Relaxed structures from a DFT study of Mg on Ir's site at the 1/2⟨110⟩ 60° dislocation in Ir (Fm-3m)

They can include metastable forms and reference structures, such as a clean host or a free molecule. Learned potentials proposed many of the starting structures, and made any amorphous part.

The defect in the dipole's cell (Ir629Mg), relaxed in PBEsol with the first 417 atoms held:
630
Lattice="41.2196 0 -0.6772 1.2199 26.5685 0.7014 0 0 8.1259" pbc="T T T"
Ir 34.02 0.874 -0.262
Ir 29.19 1.041 -0.292
Ir 24.336 1.26 -0.314
Ir 38.848 0.854 -0.192
Ir 35.643 3.057 -0.193
Ir 30.854 3.17 -0.224
Ir 26.027 3.374 -0.24
Ir 32.51 5.323 -0.163
Ir 27.737 5.492 -0.171
Ir 22.82 5.698 -0.175
Ir 40.429 3.069 -0.131
Ir 37.247 5.254 -0.142
Ir 24.94 7.872 -0.109
Ir 20.484 8.04 -0.073
Ir 26.536 10.019 -0.053
Ir 16.011 7.983 0.024
Ir 21.998 10.23 -0.01
Ir 23.564 12.403 0.025
Ir 17.475 10.246 0.074
Ir 19.005 12.484 0.07
Ir 15.953 14.682 0.139
Ir 20.551 14.695 0.09
Ir 22.118 16.889 0.12
Ir 12.946 10.178 0.213
Ir 14.444 12.432 0.158
Ir 11.351 14.57 0.23
Ir 23.715 19.074 0.159
Ir 25.382 21.24 0.206
Ir 11.497 7.925 0.259
Ir 9.859 12.287 0.304
Ir 27.056 23.379 0.269
Ir 28.732 25.497 0.338
Ir 23.893 25.694 0.313
Ir 8.376 9.992 0.387
Ir 5.27 12.09 0.448
Ir 6.76 14.384 0.36
Ir 2.274 7.549 0.544
Ir 6.922 7.704 0.468
Ir 3.773 9.811 0.503
Ir 2.463 0.949 0.604
Ir 3.997 3.19 0.607
Ir 0.762 5.301 0.563
Ir 5.506 5.436 0.586
Ir 7.292 1.122 0.678
Ir 8.803 3.365 0.669
Ir 10.305 5.602 0.677
Ir 12.145 1.304 0.775
Ir 17.028 1.386 0.948
Ir 13.699 3.519 0.879
Ir 21.9 1.357 1.022
Ir 18.641 3.585 1.041
Ir 36.431 0.846 1.119
Ir 31.609 0.943 1.074
Ir 26.766 1.15 1.052
Ir 33.252 3.097 1.143
Ir 28.447 3.265 1.122
Ir 23.597 3.489 1.104
Ir 15.245 5.711 1.092
Ir 38.034 3.048 1.187
Ir 34.88 5.274 1.2
Ir 39.614 5.263 1.228
Ir 30.131 5.398 1.186
Ir 25.317 5.599 1.183
Ir 20.22 5.746 1.175
Ir 27.206 7.746 1.238
Ir 18.258 8.008 1.315
Ir 22.705 7.995 1.259
Ir 24.265 10.141 1.319
Ir 2.131 25.277 1.271
Ir 19.733 10.259 1.379
Ir 21.284 12.469 1.398
Ir 22.851 14.649 1.43
Ir 5.482 23.209 1.39
Ir 6.988 25.452 1.382
Ir 13.752 7.978 1.495
Ir 15.216 10.219 1.49
Ir 16.726 12.467 1.462
Ir 13.652 14.636 1.533
Ir 18.251 14.704 1.465
Ir 24.428 16.827 1.468
Ir 15.171 16.891 1.512
Ir 19.802 16.921 1.481
Ir 12.038 19.034 1.535
Ir 16.707 19.131 1.51
Ir 21.382 19.122 1.511
Ir 8.789 21.141 1.481
Ir 13.537 21.285 1.504
Ir 18.272 21.353 1.531
Ir 10.291 23.387 1.456
Ir 15.081 23.522 1.514
Ir 11.82 25.629 1.454
Ir 12.154 12.372 1.579
Ir 9.054 14.484 1.645
Ir 10.546 16.768 1.584
Ir 7.398 18.868 1.626
Ir 23.007 21.306 1.554
Ir 24.653 23.467 1.613
Ir 19.867 23.557 1.579
Ir 16.652 25.742 1.564
Ir 21.483 25.749 1.647
Ir 9.222 7.81 1.74
Ir 10.664 10.097 1.656
Ir 7.565 12.187 1.735
Ir 5.95 16.577 1.71
Ir 26.309 25.604 1.682
Ir 6.079 9.893 1.807
Ir 0.049 0.886 1.904
Ir 1.602 3.119 1.934
Ir 3.131 5.362 1.928
Ir 4.603 7.618 1.871
Ir 4.875 1.031 1.997
Ir 6.399 3.274 1.99
Ir 7.892 5.521 1.958
Ir 9.719 1.218 2.072
Ir 11.224 3.461 2.081
Ir 14.583 1.353 2.225
Ir 19.468 1.397 2.347
Ir 16.165 3.555 2.34
Ir 12.782 5.647 2.277
Ir 34.02 0.874 2.447
Ir 29.19 1.041 2.416
Ir 24.336 1.26 2.395
Ir 21.138 3.581 2.435
Ir 38.848 0.854 2.517
Ir 35.643 3.057 2.515
Ir 30.854 3.17 2.485
Ir 26.027 3.374 2.469
Ir 32.51 5.323 2.546
Ir 27.737 5.492 2.538
Ir 17.706 5.741 2.507
Ir 22.82 5.698 2.534
Ir 40.429 3.069 2.577
Ir 37.247 5.254 2.567
Ir 24.94 7.872 2.6
Ir 20.484 8.04 2.636
Ir 16.011 7.983 2.732
Ir 26.536 10.019 2.656
Ir 21.998 10.23 2.698
Ir 23.564 12.403 2.733
Ir 4.559 25.355 2.693
Ir 17.475 10.246 2.783
Ir 19.005 12.484 2.778
Ir 15.953 14.682 2.848
Ir 20.551 14.695 2.799
Ir 17.486 16.921 2.847
Ir 22.118 16.889 2.828
Ir 6.395 21.055 2.807
Ir 11.166 21.22 2.848
Ir 7.888 23.301 2.78
Ir 12.688 23.464 2.837
Ir 9.407 25.544 2.772
Ir 12.946 10.178 2.922
Ir 14.444 12.432 2.867
Ir 11.351 14.57 2.938
Ir 12.857 16.839 2.896
Ir 9.711 18.96 2.923
Ir 14.371 19.093 2.871
Ir 19.045 19.142 2.863
Ir 23.715 19.074 2.867
Ir 25.382 21.24 2.915
Ir 15.905 21.333 2.87
Ir 20.639 21.343 2.898
Ir 17.475 23.554 2.904
Ir 14.233 25.7 2.857
Ir 11.497 7.925 2.968
Ir 9.859 12.287 3.013
Ir 8.244 16.68 2.993
Ir 27.056 23.379 2.977
Ir 22.258 23.529 2.953
Ir 28.732 25.497 3.046
Ir 23.893 25.694 3.022
Ir 19.07 25.762 2.969
Ir 8.376 9.992 3.096
Ir 6.76 14.384 3.069
Ir 6.922 7.704 3.177
Ir 3.773 9.811 3.212
Ir 5.27 12.09 3.156
Ir 2.463 0.949 3.312
Ir 3.997 3.19 3.316
Ir 0.762 5.301 3.272
Ir 5.506 5.436 3.295
Ir 2.274 7.549 3.253
Ir 7.292 1.122 3.386
Ir 8.803 3.365 3.377
Ir 10.305 5.602 3.386
Ir 12.145 1.304 3.484
Ir 13.699 3.519 3.587
Ir 17.028 1.386 3.657
Ir 21.9 1.357 3.731
Ir 18.641 3.585 3.749
Ir 36.431 0.846 3.828
Ir 31.609 0.943 3.783
Ir 26.766 1.15 3.761
Ir 28.447 3.265 3.831
Ir 23.597 3.489 3.813
Ir 15.245 5.711 3.801
Ir 38.034 3.048 3.895
Ir 33.252 3.097 3.852
Ir 34.88 5.274 3.908
Ir 39.614 5.263 3.937
Ir 30.131 5.398 3.894
Ir 25.317 5.599 3.892
Ir 20.22 5.746 3.883
Ir 27.206 7.746 3.947
Ir 18.258 8.008 4.023
Ir 22.705 7.995 3.968
Ir 24.265 10.141 4.028
Ir 2.131 25.277 3.98
Ir 19.733 10.259 4.088
Ir 21.284 12.469 4.106
Ir 22.851 14.649 4.139
Ir 5.482 23.209 4.098
Ir 6.988 25.452 4.091
Ir 13.752 7.978 4.203
Ir 15.216 10.219 4.199
Ir 16.726 12.467 4.17
Ir 13.652 14.636 4.241
Ir 18.251 14.704 4.174
Ir 24.428 16.827 4.177
Ir 15.171 16.891 4.221
Ir 19.802 16.921 4.19
Ir 12.038 19.034 4.244
Ir 16.707 19.132 4.218
Ir 21.382 19.122 4.219
Ir 8.789 21.141 4.19
Ir 13.537 21.285 4.213
Ir 18.272 21.353 4.239
Ir 10.291 23.387 4.164
Ir 15.081 23.522 4.222
Ir 11.82 25.629 4.163
Ir 12.154 12.372 4.288
Ir 10.546 16.768 4.292
Ir 7.398 18.868 4.335
Ir 23.007 21.306 4.263
Ir 24.653 23.467 4.322
Ir 19.867 23.557 4.287
Ir 16.652 25.742 4.273
Ir 9.222 7.81 4.449
Ir 10.664 10.097 4.365
Ir 7.565 12.187 4.444
Ir 9.054 14.484 4.353
Ir 5.95 16.577 4.419
Ir 26.309 25.604 4.39
Ir 21.483 25.749 4.355
Ir 6.079 9.893 4.516
Ir 0.049 0.886 4.613
Ir 1.602 3.119 4.642
Ir 3.131 5.362 4.637
Ir 4.603 7.618 4.579
Ir 4.875 1.031 4.705
Ir 6.399 3.274 4.699
Ir 7.892 5.521 4.667
Ir 9.719 1.218 4.78
Ir 11.224 3.461 4.79
Ir 14.583 1.353 4.933
Ir 16.165 3.555 5.048
Ir 12.782 5.647 4.985
Ir 29.19 1.041 5.125
Ir 24.336 1.26 5.103
Ir 19.468 1.397 5.056
Ir 21.138 3.581 5.144
Ir 34.02 0.874 5.156
Ir 38.848 0.854 5.226
Ir 35.643 3.057 5.224
Ir 30.854 3.17 5.194
Ir 26.027 3.374 5.178
Ir 27.737 5.492 5.246
Ir 17.706 5.741 5.216
Ir 22.82 5.698 5.243
Ir 40.429 3.069 5.286
Ir 32.51 5.323 5.254
Ir 37.247 5.254 5.275
Ir 24.94 7.872 5.308
Ir 20.484 8.04 5.344
Ir 16.011 7.983 5.441
Ir 26.536 10.019 5.365
Ir 21.998 10.23 5.407
Ir 23.564 12.403 5.442
Ir 4.559 25.355 5.402
Ir 17.475 10.246 5.492
Ir 19.005 12.484 5.487
Ir 20.551 14.695 5.508
Ir 22.118 16.889 5.537
Ir 6.395 21.055 5.516
Ir 7.888 23.301 5.489
Ir 12.688 23.464 5.546
Ir 9.407 25.544 5.481
Ir 12.946 10.178 5.63
Ir 14.444 12.432 5.576
Ir 11.351 14.57 5.647
Ir 15.953 14.682 5.556
Ir 12.857 16.839 5.605
Ir 17.486 16.921 5.556
Ir 9.711 18.96 5.631
Ir 14.371 19.093 5.58
Ir 19.045 19.142 5.572
Ir 23.715 19.074 5.576
Ir 11.166 21.22 5.557
Ir 25.382 21.24 5.623
Ir 15.905 21.333 5.579
Ir 20.639 21.343 5.607
Ir 17.475 23.554 5.613
Ir 14.233 25.7 5.565
Ir 11.497 7.925 5.676
Ir 9.859 12.287 5.722
Ir 8.244 16.68 5.702
Ir 27.056 23.379 5.686
Ir 22.258 23.529 5.662
Ir 23.893 25.694 5.73
Ir 19.07 25.762 5.678
Ir 8.376 9.992 5.804
Ir 6.76 14.384 5.778
Ir 28.732 25.497 5.755
Ir 6.922 7.704 5.885
Ir 3.773 9.811 5.921
Ir 5.27 12.09 5.865
Ir 2.463 0.949 6.021
Ir 3.997 3.19 6.024
Ir 0.762 5.301 5.981
Ir 5.506 5.436 6.003
Ir 2.274 7.549 5.961
Ir 7.292 1.122 6.095
Ir 8.803 3.365 6.086
Ir 10.305 5.602 6.094
Ir 12.145 1.304 6.192
Ir 13.699 3.519 6.296
Ir 17.028 1.386 6.366
Ir 21.9 1.357 6.439
Ir 36.431 0.846 6.537
Ir 31.609 0.943 6.492
Ir 26.766 1.15 6.47
Ir 28.447 3.265 6.539
Ir 23.597 3.489 6.521
Ir 18.641 3.585 6.458
Ir 15.245 5.711 6.509
Ir 38.034 3.048 6.604
Ir 33.252 3.097 6.561
Ir 34.88 5.274 6.617
Ir 39.614 5.263 6.645
Ir 30.131 5.398 6.603
Ir 25.317 5.599 6.6
Ir 20.22 5.746 6.592
Ir 27.206 7.746 6.655
Ir 18.258 8.008 6.732
Ir 22.705 7.995 6.677
Ir 24.265 10.141 6.737
Ir 2.131 25.277 6.689
Ir 19.733 10.259 6.796
Ir 21.284 12.469 6.815
Ir 22.851 14.649 6.848
Ir 5.482 23.209 6.807
Ir 6.988 25.452 6.799
Ir 13.752 7.978 6.912
Ir 15.216 10.219 6.908
Ir 16.726 12.467 6.879
Ir 18.251 14.704 6.882
Ir 24.428 16.827 6.886
Ir 15.171 16.891 6.929
Ir 19.802 16.921 6.899
Ir 16.707 19.132 6.927
Ir 21.382 19.122 6.928
Ir 8.789 21.141 6.899
Ir 13.537 21.285 6.922
Ir 18.272 21.353 6.948
Ir 10.291 23.387 6.873
Ir 15.081 23.522 6.931
Ir 11.82 25.629 6.871
Ir 12.154 12.372 6.997
Ir 13.652 14.636 6.95
Ir 10.546 16.768 7.001
Ir 7.398 18.868 7.043
Ir 12.038 19.034 6.952
Ir 23.007 21.306 6.971
Ir 24.653 23.467 7.03
Ir 19.867 23.557 6.996
Ir 16.652 25.742 6.982
Ir 10.664 10.097 7.074
Ir 9.054 14.484 7.062
Ir 5.95 16.577 7.128
Ir 26.309 25.604 7.099
Ir 21.483 25.749 7.064
Ir 9.222 7.81 7.158
Ir 6.079 9.893 7.224
Ir 7.565 12.187 7.153
Ir 0.049 0.886 7.322
Ir 3.131 5.362 7.346
Ir 4.603 7.618 7.288
Ir 4.875 1.031 7.414
Ir 1.602 3.119 7.351
Ir 6.399 3.274 7.407
Ir 7.892 5.521 7.376
Ir 9.719 1.218 7.489
Ir 11.224 3.461 7.498
Ir 14.583 1.353 7.642
Ir 12.782 5.647 7.694
Ir 19.468 1.397 7.765
Ir 16.165 3.555 7.757
Ir 21.138 3.581 7.852
Ir 17.706 5.741 7.925
Ir 4.559 25.355 8.11
Ir 6.395 21.055 8.225
Ir 7.888 23.301 8.198
Ir 9.407 25.544 8.19
Ir 12.857 16.839 8.313
Ir 17.486 16.921 8.265
Ir 9.711 18.96 8.34
Ir 14.371 19.093 8.289
Ir 19.045 19.142 8.28
Ir 11.166 21.22 8.266
Ir 15.905 21.333 8.287
Ir 20.639 21.343 8.316
Ir 12.688 23.464 8.254
Ir 17.475 23.554 8.321
Ir 14.233 25.7 8.274
Ir 8.244 16.68 8.411
Ir 22.258 23.529 8.371
Ir 19.07 25.762 8.387
Ir 34.148 7.499 -0.119
Ir 38.822 7.468 -0.116
Ir 29.502 7.641 -0.119
Ir 35.734 9.696 -0.086
Ir 40.366 9.703 -0.112
Ir 31.116 9.814 -0.073
Ir 37.29 11.904 -0.065
Ir 38.81 14.146 -0.052
Ir 40.334 16.383 -0.074
Ir 41.802 18.628 -0.055
Ir 32.688 11.971 -0.034
Ir 28.117 12.181 -0.007
Ir 34.263 14.146 0.001
Ir 29.71 14.349 0.036
Mg 35.819 16.351 0.028
Ir 25.146 14.571 0.064
Ir 31.289 16.504 0.082
Ir 26.728 16.74 0.108
Ir 32.866 18.633 0.139
Ir 37.305 18.608 0.094
Ir 28.341 18.902 0.158
Ir 35.246 20.871 0.217
Ir 30.18 21.047 0.211
Ir 40.238 20.885 0.268
Ir 36.838 23.02 0.341
Ir 31.9 23.156 0.287
Ir 3.662 16.478 0.446
Ir 38.466 25.216 0.426
Ir 33.595 25.282 0.365
Ir 2.169 14.211 0.516
Ir 41.781 23.075 0.463
Ir 0.67 11.953 0.552
Ir 36.483 7.469 1.238
Ir 41.159 7.497 1.234
Ir 31.818 7.557 1.234
Ir 33.42 9.733 1.277
Ir 38.051 9.679 1.257
Ir 28.818 9.903 1.288
Ir 34.992 11.924 1.308
Ir 39.588 11.917 1.263
Ir 30.399 12.072 1.335
Ir 36.542 14.118 1.332
Ir 41.098 14.162 1.254
Ir 38.073 16.361 1.331
Ir 3.973 20.985 1.345
Ir 25.841 12.299 1.363
Ir 31.987 14.238 1.373
Ir 27.431 14.465 1.405
Ir 33.555 16.406 1.419
Ir 39.548 18.623 1.399
Ir 29.011 16.63 1.451
Ir 35.074 18.597 1.491
Ir 30.618 18.783 1.507
Ir 26.036 19 1.514
Ir 32.647 20.933 1.567
Ir 37.776 20.862 1.594
Ir 27.77 21.152 1.565
Ir 29.473 23.273 1.631
Ir 39.32 23.042 1.739
Ir 34.34 23.054 1.659
Ir 36.029 25.219 1.744
Ir 31.16 25.385 1.704
Ir 4.465 14.287 1.794
Ir 40.91 25.243 1.845
Ir 1.461 9.747 1.895
Ir 2.971 12.012 1.86
Ir 1.386 16.412 1.885
Ir 2.837 18.654 1.852
Ir 1.476 20.937 2.419
Ir 34.148 7.499 2.59
Ir 38.822 7.468 2.595
Ir 29.502 7.641 2.589
Ir 35.732 9.689 2.623
Ir 40.367 9.702 2.596
Ir 31.114 9.809 2.637
Ir 37.294 11.891 2.645
Ir 40.343 16.379 2.63
Ir 32.693 11.984 2.675
Ir 28.117 12.181 2.702
Ir 38.817 14.139 2.656
Ir 34.269 14.166 2.704
Ir 29.708 14.347 2.744
Ir 35.819 16.357 2.735
Ir 41.805 18.632 2.653
Ir 3.046 23.114 2.667
Ir 25.146 14.571 2.773
Ir 31.28 16.509 2.793
Ir 26.728 16.74 2.818
Ir 37.303 18.564 2.783
Ir 32.853 18.643 2.857
Ir 28.339 18.902 2.866
Ir 35.237 20.89 2.935
Ir 30.181 21.047 2.92
Ir 40.236 20.881 2.98
Ir 31.9 23.157 2.996
Ir 5.105 18.754 3.079
Ir 36.841 23.023 3.051
Ir 38.465 25.216 3.135
Ir 33.595 25.282 3.073
Ir 2.171 14.211 3.223
Ir 3.662 16.476 3.155
Ir 41.777 23.073 3.171
Ir 0.67 11.953 3.26
Ir 36.484 7.468 3.946
Ir 41.159 7.498 3.943
Ir 31.818 7.557 3.943
Ir 33.421 9.737 3.984
Ir 38.048 9.693 3.966
Ir 28.818 9.905 3.998
Ir 34.993 11.928 4.016
Ir 39.593 11.916 3.972
Ir 30.401 12.073 4.043
Ir 36.543 14.131 4.042
Ir 41.103 14.156 3.962
Ir 38.079 16.355 4.046
Ir 25.841 12.3 4.071
Ir 31.987 14.24 4.084
Ir 27.43 14.467 4.115
Ir 33.558 16.408 4.125
Ir 39.543 18.616 4.107
Ir 3.973 20.983 4.055
Ir 29.026 16.629 4.161
Ir 35.083 18.583 4.186
Ir 30.613 18.787 4.218
Ir 26.037 19.001 4.222
Ir 32.654 20.941 4.276
Ir 37.765 20.851 4.292
Ir 27.772 21.152 4.273
Ir 29.472 23.273 4.34
Ir 39.315 23.041 4.447
Ir 34.351 23.053 4.366
Ir 31.16 25.385 4.412
Ir 4.464 14.287 4.503
Ir 36.028 25.22 4.454
Ir 1.461 9.748 4.603
Ir 2.971 12.011 4.568
Ir 1.37 16.412 4.596
Ir 2.839 18.651 4.559
Ir 40.907 25.241 4.553
Ir 1.478 20.937 5.126
Ir 34.148 7.499 5.298
Ir 38.821 7.469 5.3
Ir 29.502 7.641 5.297
Ir 35.733 9.69 5.332
Ir 40.367 9.702 5.306
Ir 31.114 9.809 5.344
Ir 37.295 11.889 5.345
Ir 40.347 16.377 5.337
Ir 32.693 11.984 5.386
Ir 28.117 12.181 5.411
Ir 38.82 14.135 5.36
Ir 34.268 14.168 5.429
Ir 35.823 16.355 5.446
Ir 41.802 18.632 5.365
Ir 3.047 23.114 5.375
Ir 29.707 14.346 5.454
Ir 25.146 14.57 5.482
Ir 31.281 16.508 5.501
Ir 26.728 16.74 5.524
Ir 37.299 18.572 5.525
Ir 32.86 18.641 5.554
Ir 28.338 18.902 5.576
Ir 35.218 20.888 5.643
Ir 30.18 21.047 5.629
Ir 40.237 20.883 5.687
Ir 31.899 23.157 5.704
Ir 5.104 18.754 5.788
Ir 36.833 23.019 5.755
Ir 38.46 25.214 5.844
Ir 33.595 25.282 5.783
Ir 2.17 14.211 5.933
Ir 3.661 16.476 5.861
Ir 41.78 23.074 5.88
Ir 0.67 11.953 5.971
Ir 36.483 7.468 6.655
Ir 41.158 7.497 6.652
Ir 31.817 7.556 6.651
Ir 33.42 9.734 6.691
Ir 38.051 9.679 6.677
Ir 28.818 9.904 6.707
Ir 34.992 11.925 6.725
Ir 39.588 11.916 6.682
Ir 36.548 14.105 6.737
Ir 41.099 14.162 6.672
Ir 30.399 12.073 6.75
Ir 25.841 12.299 6.78
Ir 31.987 14.239 6.794
Ir 27.431 14.465 6.823
Ir 33.559 16.403 6.837
Ir 38.079 16.355 6.751
Ir 39.545 18.618 6.816
Ir 3.974 20.984 6.763
Ir 29.011 16.631 6.87
Ir 35.088 18.587 6.903
Ir 30.619 18.783 6.924
Ir 26.036 19 6.931
Ir 32.645 20.933 6.984
Ir 37.775 20.87 6.993
Ir 27.771 21.152 6.982
Ir 29.472 23.273 7.049
Ir 34.339 23.052 7.08
Ir 31.16 25.385 7.121
Ir 4.464 14.288 7.211
Ir 39.321 23.045 7.157
Ir 36.027 25.218 7.163
Ir 1.461 9.747 7.312
Ir 2.971 12.012 7.277
Ir 1.385 16.412 7.304
Ir 2.838 18.653 7.267
Ir 40.909 25.242 7.261
Ir 1.478 20.936 7.836
Ir 3.047 23.114 8.083
Ir 5.105 18.754 8.496
